Relaxed structures: P3121 Se(10-10) on P42/mnm ZnF2(100)

5 cells of Se(10-10) on 7 of ZnF2(100), with [2-423] along [02-1]; the film is strained by −1.0% and −4.4% in the plane and +4.3% along its normal. The learned potential PET-MAD placed the film on the substrate, for up to three pairs of terminations. DFT then relaxed up to 6 Å on each side of the interface, with the rest of the substrate held and the rest of the film rigid, and the same atoms of each slab alone.

The interface (F112Se90Zn56), relaxed in r2SCAN+rVV10:
258
Lattice="3.132 9.3659 0 -9.3961 4.683 0 0 0 56" pbc="T T F"
F -3.135 1.724 7.016
F -0.003 1.725 7.016
F -6.267 6.407 7.016
F -3.135 6.407 7.016
F -0.003 6.407 7.016
F -6.267 11.091 7.016
F -3.135 11.091 7.016
Zn -1.568 2.306 7.989
Zn -7.832 6.989 7.989
Zn -4.7 6.989 7.989
Zn -1.568 6.989 7.989
Zn 1.564 6.989 7.989
Zn -4.7 11.672 7.989
Zn -1.568 11.672 7.989
F -6.265 3.37 8.865
F -3.133 3.37 8.865
F -0.001 3.37 8.865
F -6.265 8.053 8.865
F -3.133 8.053 8.865
F -0.001 8.053 8.865
F -6.265 12.736 8.865
F -1.565 0.973 9.479
F -7.829 5.656 9.479
F -4.697 5.656 9.479
F -1.565 5.656 9.479
F 1.567 5.656 9.479
F -4.697 10.339 9.479
F -1.565 10.339 9.479
Zn 0.001 0.006 10.364
Zn -6.263 4.689 10.364
Zn -3.131 4.689 10.364
Zn 0.001 4.689 10.364
Zn -6.263 9.372 10.364
Zn -3.131 9.372 10.364
Zn 0.001 9.372 10.364
F -4.696 3.748 11.267
F -1.564 3.748 11.267
F -7.829 8.43 11.267
F -4.696 8.43 11.267
F -1.564 8.43 11.267
F 1.568 8.43 11.267
F -4.696 13.113 11.267
F 0 1.41 11.802
F -6.264 6.093 11.802
F -3.132 6.093 11.802
F 0 6.093 11.802
F -6.264 10.775 11.802
F -3.132 10.775 11.802
F 0 10.775 11.802
Zn -4.698 2.341 12.709
Zn -1.566 2.341 12.709
Zn -7.83 7.024 12.709
Zn -4.698 7.024 12.709
Zn -1.566 7.024 12.709
Zn 1.566 7.024 12.709
Zn -4.698 11.707 12.709
F -6.264 3.265 13.632
F -3.132 3.265 13.632
F 0 3.265 13.632
F -6.264 7.948 13.632
F -3.132 7.948 13.632
F 0 7.948 13.632
F -6.264 12.631 13.632
F -1.566 0.923 14.127
F -7.83 5.606 14.127
F -4.698 5.606 14.127
F -1.566 5.606 14.127
F 1.566 5.606 14.127
F -4.698 10.289 14.127
F -1.566 10.289 14.127
Zn 0 0 15.05
Zn -6.264 4.683 15.05
Zn -3.132 4.683 15.05
Zn 0 4.683 15.05
Zn -6.264 9.366 15.05
Zn -3.132 9.366 15.05
Zn 0 9.366 15.05
F -4.698 3.76 15.973
F -1.566 3.76 15.973
F -7.83 8.443 15.973
F -4.698 8.443 15.973
F -1.566 8.443 15.973
F 1.566 8.443 15.973
F -4.698 13.125 15.973
F 0 1.418 16.468
F -6.264 6.101 16.468
F -3.132 6.101 16.468
F 0 6.101 16.468
F -6.264 10.784 16.468
F -3.132 10.784 16.468
F 0 10.784 16.468
Zn -4.698 2.341 17.391
Zn -1.566 2.341 17.391
Zn -7.83 7.024 17.391
Zn -4.698 7.024 17.391
Zn -1.566 7.024 17.391
Zn 1.566 7.024 17.391
Zn -4.698 11.707 17.391
F -6.264 3.265 18.315
F -3.132 3.265 18.315
F 0 3.265 18.315
F -6.264 7.948 18.315
F -3.132 7.948 18.315
F 0 7.948 18.315
F -6.264 12.631 18.315
F -1.566 0.923 18.809
F -7.83 5.606 18.809
F -4.698 5.606 18.809
F -1.566 5.606 18.809
F 1.566 5.606 18.809
F -4.698 10.289 18.809
F -1.566 10.289 18.809
Zn 0 0 19.733
Zn -6.264 4.683 19.733
Zn -3.132 4.683 19.733
Zn 0 4.683 19.733
Zn -6.264 9.366 19.733
Zn -3.132 9.366 19.733
Zn 0 9.366 19.733
F -4.701 3.727 20.624
F -1.568 3.738 20.622
F -7.838 8.421 20.607
F -4.689 8.409 20.599
F -1.567 8.414 20.618
F 1.573 8.402 20.613
F -4.697 13.093 20.636
F -0.007 1.394 21.2
F -6.281 6.067 21.186
F -3.121 6.058 21.202
F -0.007 6.053 21.2
F -6.238 10.718 21.227
F -3.132 10.74 21.217
F -0.002 10.737 21.218
Zn -4.696 7.042 22.046
Zn -1.559 2.394 22.084
Zn -1.563 7.033 22.081
Zn 1.571 7.001 22.058
Zn -7.851 7.055 22.069
Zn -4.673 11.711 22.11
Zn -1.577 11.701 22.087
F -6.271 8.061 22.829
F -3.163 3.356 22.903
F -3.119 8.048 22.913
F 0.017 8.04 22.868
F -6.258 12.703 22.894
F -6.25 3.365 22.96
F 0.004 3.4 22.954
F -1.549 1.103 23.588
F -7.844 5.796 23.632
F -4.717 5.77 23.568
F 1.573 5.78 23.649
F -1.575 5.788 23.664
F -1.583 10.447 23.686
F -4.661 10.457 23.7
Zn -6.247 9.342 24.331
Zn 0.009 9.358 24.343
Zn -3.138 4.695 24.362
Zn -6.254 14.015 24.362
Zn -6.278 4.713 24.455
Zn -3.112 9.227 24.533
Zn -0.011 4.652 24.567
F -4.754 8.422 25.188
F -1.647 3.82 25.259
F -7.839 3.945 25.314
F -1.457 8.511 25.297
F -7.75 8.581 25.301
F 1.562 8.686 25.281
F -4.686 4.141 25.41
Se -0.039 6.132 26.922
Se -6.505 6.763 27.11
Se -3.156 9.962 27.403
Se -3.414 2.948 27.553
Se -2.333 6.218 27.645
Se -6.382 13.41 27.777
Se 0.734 2.488 28.048
Se -5.458 9.969 28.041
Se -5.538 3.451 28.459
Se 0.796 9.041 28.478
Se 0.81 4.762 28.671
Se -2.383 8.24 28.817
Se -5.403 5.77 28.938
Se -2.337 1.886 29.37
Se -5.496 11.934 29.373
Se -8.176 5.439 31.33
Se -1.864 4.573 31.35
Se 1.228 7.353 31.35
Se -4.982 8.332 31.361
Se -1.922 11.081 31.357
Se -4.077 4.853 32.175
Se -0.962 7.647 32.236
Se -7.198 8.605 32.166
Se -0.953 1.07 32.262
Se -4.087 11.364 32.333
Se -0.905 3.299 33.104
Se -7.169 4.235 33.104
Se -4.037 7.045 33.104
Se -0.905 9.855 33.104
Se -7.169 10.792 33.104
Se -3.475 3.145 35.233
Se -0.343 5.955 35.233
Se -6.607 6.891 35.233
Se 2.789 8.764 35.233
Se -3.475 9.701 35.233
Se 0.628 2.503 36.133
Se -5.636 3.44 36.133
Se -2.504 6.25 36.133
Se 0.628 9.059 36.133
Se -5.636 9.996 36.133
Se -2.471 1.894 36.998
Se 0.661 4.704 36.998
Se -5.603 5.64 36.998
Se -2.471 8.45 36.998
Se -5.603 12.197 36.998
Se -1.909 4.55 39.127
Se -8.173 5.486 39.127
Se 1.223 7.36 39.127
Se -5.041 8.296 39.127
Se -1.909 11.106 39.127
Se -0.938 1.099 40.027
Se -4.07 4.845 40.027
Se -0.938 7.655 40.027
Se -7.202 8.591 40.027
Se -4.07 11.401 40.027
Se -0.905 3.299 40.892
Se -7.169 4.235 40.892
Se -4.037 7.045 40.892
Se -0.905 9.855 40.892
Se -7.169 10.792 40.892
Se -3.475 3.145 43.021
Se -0.343 5.955 43.021
Se -6.607 6.891 43.021
Se 2.789 8.764 43.021
Se -3.475 9.701 43.021
Se 0.628 2.503 43.92
Se -5.636 3.44 43.92
Se -2.504 6.25 43.92
Se 0.628 9.059 43.92
Se -5.636 9.996 43.92
Se -2.502 1.886 44.789
Se 0.63 4.696 44.789
Se -5.634 5.633 44.789
Se -2.502 8.442 44.789
Se -5.634 12.189 44.789
Se -2.151 4.571 47.065
Se -8.415 5.508 47.065
Se 0.981 7.381 47.065
Se -5.283 8.318 47.065
Se -2.151 11.127 47.065
Se -1.192 1.1 47.97
Se -4.324 4.846 47.97
Se -1.192 7.656 47.97
Se -7.456 8.593 47.97
Se -4.324 11.402 47.97
Se -1.196 3.29 48.809
Se -7.46 4.227 48.809
Se 1.936 6.1 48.809
Se -4.328 7.037 48.809
Se -1.196 9.847 48.809

The strained slab of P3121 Se(10-10) alone (Se90), relaxed in r2SCAN+rVV10:
90
Lattice="3.132 9.3659 0 -9.3961 4.683 0 0 0 34.56" pbc="T T F"
Se -3.178 3.173 6.569
Se -0.046 5.983 6.57
Se -6.31 6.92 6.569
Se -3.177 9.729 6.57
Se -6.309 13.476 6.57
Se -5.369 3.483 7.406
Se -2.236 6.293 7.406
Se -8.5 7.23 7.406
Se 0.896 9.102 7.406
Se -5.368 10.039 7.406
Se -2.22 1.929 8.327
Se 0.913 4.739 8.328
Se -5.352 5.675 8.328
Se -2.219 8.485 8.328
Se -5.352 12.231 8.328
Se -1.851 4.614 10.545
Se -8.115 5.551 10.544
Se 1.281 7.424 10.545
Se -4.983 8.36 10.544
Se -1.851 11.17 10.545
Se -0.917 1.15 11.428
Se -4.049 4.896 11.428
Se -0.917 7.706 11.428
Se -7.181 8.643 11.428
Se -4.05 11.452 11.428
Se -0.877 3.362 12.304
Se -7.141 4.299 12.304
Se -4.009 7.109 12.304
Se -0.877 9.918 12.304
Se -7.141 10.855 12.304
Se -3.447 3.208 14.433
Se -0.315 6.018 14.433
Se -6.579 6.955 14.433
Se 2.817 8.828 14.433
Se -3.447 9.764 14.433
Se 0.656 2.567 15.333
Se -5.608 3.503 15.333
Se -2.476 6.313 15.333
Se 0.656 9.123 15.333
Se -5.608 10.059 15.333
Se -2.443 1.957 16.198
Se 0.689 4.767 16.198
Se -5.575 5.704 16.198
Se -2.443 8.514 16.198
Se -5.575 12.26 16.198
Se -1.881 4.613 18.327
Se -8.145 5.55 18.327
Se 1.251 7.423 18.327
Se -5.013 8.36 18.327
Se -1.881 11.169 18.327
Se -0.91 1.162 19.226
Se -4.042 4.908 19.226
Se -0.91 7.718 19.226
Se -7.174 8.655 19.226
Se -4.042 11.464 19.226
Se -0.877 3.362 20.091
Se -7.141 4.299 20.091
Se -4.009 7.109 20.091
Se -0.877 9.918 20.091
Se -7.141 10.855 20.091
Se -3.447 3.208 22.221
Se -0.315 6.018 22.221
Se -6.579 6.955 22.221
Se 2.817 8.828 22.221
Se -3.447 9.764 22.221
Se 0.656 2.567 23.12
Se -5.608 3.503 23.12
Se -2.476 6.313 23.12
Se 0.656 9.123 23.12
Se -5.608 10.059 23.12
Se -2.474 1.95 23.989
Se 0.658 4.759 23.989
Se -5.606 5.696 23.989
Se -2.474 8.506 23.989
Se -5.606 12.252 23.989
Se -2.123 4.635 26.265
Se -8.387 5.571 26.265
Se 1.009 7.444 26.265
Se -5.255 8.381 26.265
Se -2.123 11.191 26.265
Se -1.164 1.163 27.17
Se -4.296 4.91 27.17
Se -1.164 7.72 27.17
Se -7.428 8.656 27.17
Se -4.296 11.466 27.17
Se -1.168 3.354 28.009
Se -7.432 4.29 28.009
Se 1.964 6.163 28.009
Se -4.3 7.1 28.009
Se -1.168 9.91 28.009
